Relaxed structures from a DFT study of the etch step (*O)Si(CH3)3 + H2O(g) → *OH + Si(CH3)3(OH)(g) (H2O breaking the last Si-O back bond) on α-cristobalite SiO2(101) with 4.9 single silanols per nm²

They can include metastable forms, forms that only their symmetry keeps from distorting, and reference structures, such as a clean host or a free molecule. Many lattices were held, and may come from another functional. Learned potentials proposed many of the starting structures, and made any amorphous part.

A slab (3 C, 26 H, 65 O and 33 Si atoms), relaxed in r2SCAN+rVV10 with the first 40 atoms held:
127
Lattice="12.8567 0 0 -2.0524 12.6918 0 0 0 25" pbc="T T F"
H 7.08 2.814 6
H 3.353 5.987 6
H -0.375 9.16 6
H 8.755 12.333 6
H 1.73 0.184 6.474
H 10.859 3.357 6.474
H 7.132 6.53 6.474
H 3.405 9.703 6.474
O 5.86 1.102 7.332
O 2.133 4.275 7.332
O 11.262 7.448 7.332
O 7.535 10.621 7.332
Si 6.589 2.542 7.355
Si 2.862 5.715 7.355
Si -0.866 8.888 7.355
Si 8.264 12.061 7.355
Si 2.254 0.295 7.843
O 9.267 0.518 7.774
Si 11.383 3.467 7.843
O 5.539 3.691 7.774
Si 7.656 6.64 7.843
O 1.812 6.864 7.774
Si 3.929 9.813 7.843
O 10.941 10.037 7.774
O 0 2.816 7.898
O 9.129 5.989 7.898
O 5.402 9.162 7.898
O 1.675 12.335 7.898
Si 5.232 0.017 8.345
O 2.383 1.84 8.29
Si 1.505 3.19 8.345
O 11.512 5.013 8.29
Si 10.634 6.363 8.345
O 7.785 8.186 8.29
Si 6.907 9.536 8.345
O 4.058 11.358 8.29
O 7.806 2.577 8.414
O 4.078 5.75 8.414
O 0.351 8.923 8.414
O 9.481 12.096 8.414
Si 9.112 1.723 8.848
Si 10.775 11.238 8.848
O 10.41 2.681 8.863
Si 5.378 4.891 8.854
O 6.679 5.849 8.863
Si 1.65 8.062 8.851
O 2.95 9.025 8.868
O -0.77 12.184 8.869
O 1.539 3.866 9.802
O 10.699 7.026 9.809
O 6.897 10.176 9.833
O 5.207 0.597 9.857
O 5.207 4.297 10.347
O 1.461 7.457 10.338
O 10.516 10.669 10.337
O 8.973 1.156 10.354
O 0.225 2.123 11.232
O 9.204 5.371 11.175
Si 10.011 6.772 11.237
Si 0.909 3.593 11.253
O 5.44 8.58 11.314
Si 6.273 9.967 11.308
Si 4.633 0.455 11.361
O 1.775 11.746 11.521
O -0.18 4.741 11.59
O 8.998 7.983 11.557
O 3.64 1.684 11.687
O 5.316 11.207 11.7
Si 11.067 10.829 11.848
Si 9.506 1.421 11.863
Si 5.712 4.549 11.869
Si 1.95 7.637 11.87
O -0.325 10.152 11.931
O 10.971 0.802 12.124
O 7.183 3.924 12.112
O 3.425 7.034 12.102
O 9.612 2.993 12.211
O 5.852 6.128 12.173
Si 8.723 4.335 12.33
O 2.051 9.205 12.256
O -1.608 12.379 12.265
O 5.86 0.514 12.412
Si 12.535 1.107 12.378
O 2.083 3.71 12.35
O 11.159 6.761 12.378
Si 4.957 7.458 12.386
O 7.47 9.949 12.398
Si 1.169 10.543 12.396
Si -0.39 5.873 12.731
Si 8.775 9.063 12.742
O 8.466 0.68 12.844
Si 3.376 2.844 12.803
O 0.895 6.854 12.82
O 10.055 10.053 12.848
Si 5.141 12.375 12.811
O 4.672 3.818 12.865
O -0.068 1.79 13.833
O 8.95 5.046 13.785
O 5.113 8.018 13.9
O 1.174 11.011 13.97
H 0.858 1.82 14.134
H 9.855 4.995 14.129
O 8.459 8.281 14.135
O 2.949 2.233 14.23
O -0.756 5.165 14.152
H 8.701 7.346 14.179
H 6.016 8.143 14.22
H -0.361 4.303 14.333
O 4.94 11.805 14.3
H 1.008 10.306 14.603
H 3.565 1.595 14.692
H 7.997 11.93 14.69
H 1.943 12.312 14.885
H 5.343 0.309 14.976
O 4.439 0.379 15.312
H 7.662 10.294 15.286
C 7.543 11.358 15.505
H 8.114 1.586 15.722
Si 5.763 11.823 15.761
C 7.704 0.863 16.435
H 4.838 9.615 16.351
H 8.115 11.568 16.415
H 6.676 1.157 16.667
C 4.865 10.599 16.828
H 3.833 10.922 16.993
H 8.284 0.952 17.359
H 5.342 10.49 17.807

A slab (3 C, 26 H, 65 O and 33 Si atoms), relaxed in r2SCAN+rVV10 with the first 40 atoms held:
127
Lattice="12.8567 0 0 -2.0524 12.6918 0 0 0 25" pbc="T T F"
H 7.08 2.814 6
H 3.353 5.987 6
H -0.375 9.16 6
H 8.755 12.333 6
H 1.73 0.184 6.474
H 10.859 3.357 6.474
H 7.132 6.53 6.474
H 3.405 9.703 6.474
O 5.86 1.102 7.332
O 2.133 4.275 7.332
O 11.262 7.448 7.332
O 7.535 10.621 7.332
Si 6.589 2.542 7.355
Si 2.862 5.715 7.355
Si -0.866 8.888 7.355
Si 8.264 12.061 7.355
Si 2.254 0.295 7.843
O 9.267 0.518 7.774
Si 11.383 3.467 7.843
O 5.539 3.691 7.774
Si 7.656 6.64 7.843
O 1.812 6.864 7.774
Si 3.929 9.813 7.843
O 10.941 10.037 7.774
O 0 2.816 7.898
O 9.129 5.989 7.898
O 5.402 9.162 7.898
O 1.675 12.335 7.898
Si 5.232 0.017 8.345
O 2.383 1.84 8.29
Si 1.505 3.19 8.345
O 11.512 5.013 8.29
Si 10.634 6.363 8.345
O 7.785 8.186 8.29
Si 6.907 9.536 8.345
O 4.058 11.358 8.29
O 7.806 2.577 8.414
O 4.078 5.75 8.414
O 0.351 8.923 8.414
O 9.481 12.096 8.414
Si 9.107 1.722 8.848
O 10.409 2.677 8.864
Si 5.378 4.89 8.853
O 6.679 5.848 8.865
Si 1.65 8.065 8.853
O 2.954 9.019 8.867
Si 10.781 11.239 8.853
O -0.773 12.194 8.866
O 5.263 0.659 9.823
O 1.533 3.833 9.823
O 10.658 7.013 9.82
O 6.896 10.161 9.836
O 8.928 1.148 10.346
O 5.189 4.295 10.343
O 1.436 7.494 10.35
O 10.586 10.672 10.355
O 0.071 2.167 11.229
O 9.162 5.375 11.22
O 1.76 11.667 11.219
Si 4.585 0.4 11.257
Si 0.858 3.584 11.261
Si 9.974 6.777 11.257
O 5.463 8.536 11.329
Si 6.25 9.951 11.301
O 3.549 1.598 11.58
O -0.162 4.791 11.591
O 8.973 7.998 11.592
O 5.251 11.175 11.642
Si 9.403 1.395 11.874
Si 5.657 4.511 11.88
Si 1.919 7.685 11.884
Si 11.065 10.883 11.89
O 10.862 0.764 12.147
O 7.133 3.909 12.137
O 3.384 7.052 12.097
O -0.318 10.271 12.125
O 9.539 2.965 12.224
O 5.767 6.078 12.238
O 2.048 9.25 12.274
O -1.67 12.449 12.271
O 5.728 0.428 12.4
Si 12.411 1.138 12.377
O 2.015 3.593 12.394
Si 8.674 4.323 12.36
O 11.131 6.773 12.388
Si 4.918 7.444 12.405
O 7.436 9.985 12.402
Si 1.23 10.637 12.36
Si 3.335 2.718 12.735
Si -0.405 5.908 12.742
O 8.33 0.655 12.825
O 4.607 3.713 12.824
O 0.864 6.907 12.836
Si 8.747 9.107 12.754
O 10.021 10.101 12.846
Si 5.034 12.314 12.776
O -0.218 1.836 13.835
O 8.903 5.003 13.825
O 1.452 11.345 13.819
O 5.039 8.022 13.913
O 3.005 1.974 14.15
H 3.295 1.057 14.234
H 0.688 1.795 14.177
H 9.812 4.968 14.158
O -0.762 5.175 14.153
H 5.924 8.22 14.246
O 8.415 8.38 14.17
H 2.352 11.278 14.167
O 4.809 11.641 14.215
H -0.402 4.292 14.3
H 8.731 7.477 14.298
H 9.443 0.145 15.534
H 8.198 1.387 15.699
Si 5.164 11.805 15.834
H 6.675 9.86 15.969
C 8.524 0.41 16.066
H 5.251 0.572 16.205
H 4.988 9.375 16.21
C 5.729 10.147 16.443
H 2.774 11.58 16.533
C 3.567 12.33 16.646
H 8.771 0.513 17.126
H 5.886 10.157 17.526
H 3.705 12.518 17.716
H 3.191 10.385 18.422
H 3.696 8.964 18.59
O 3.46 9.75 19.092
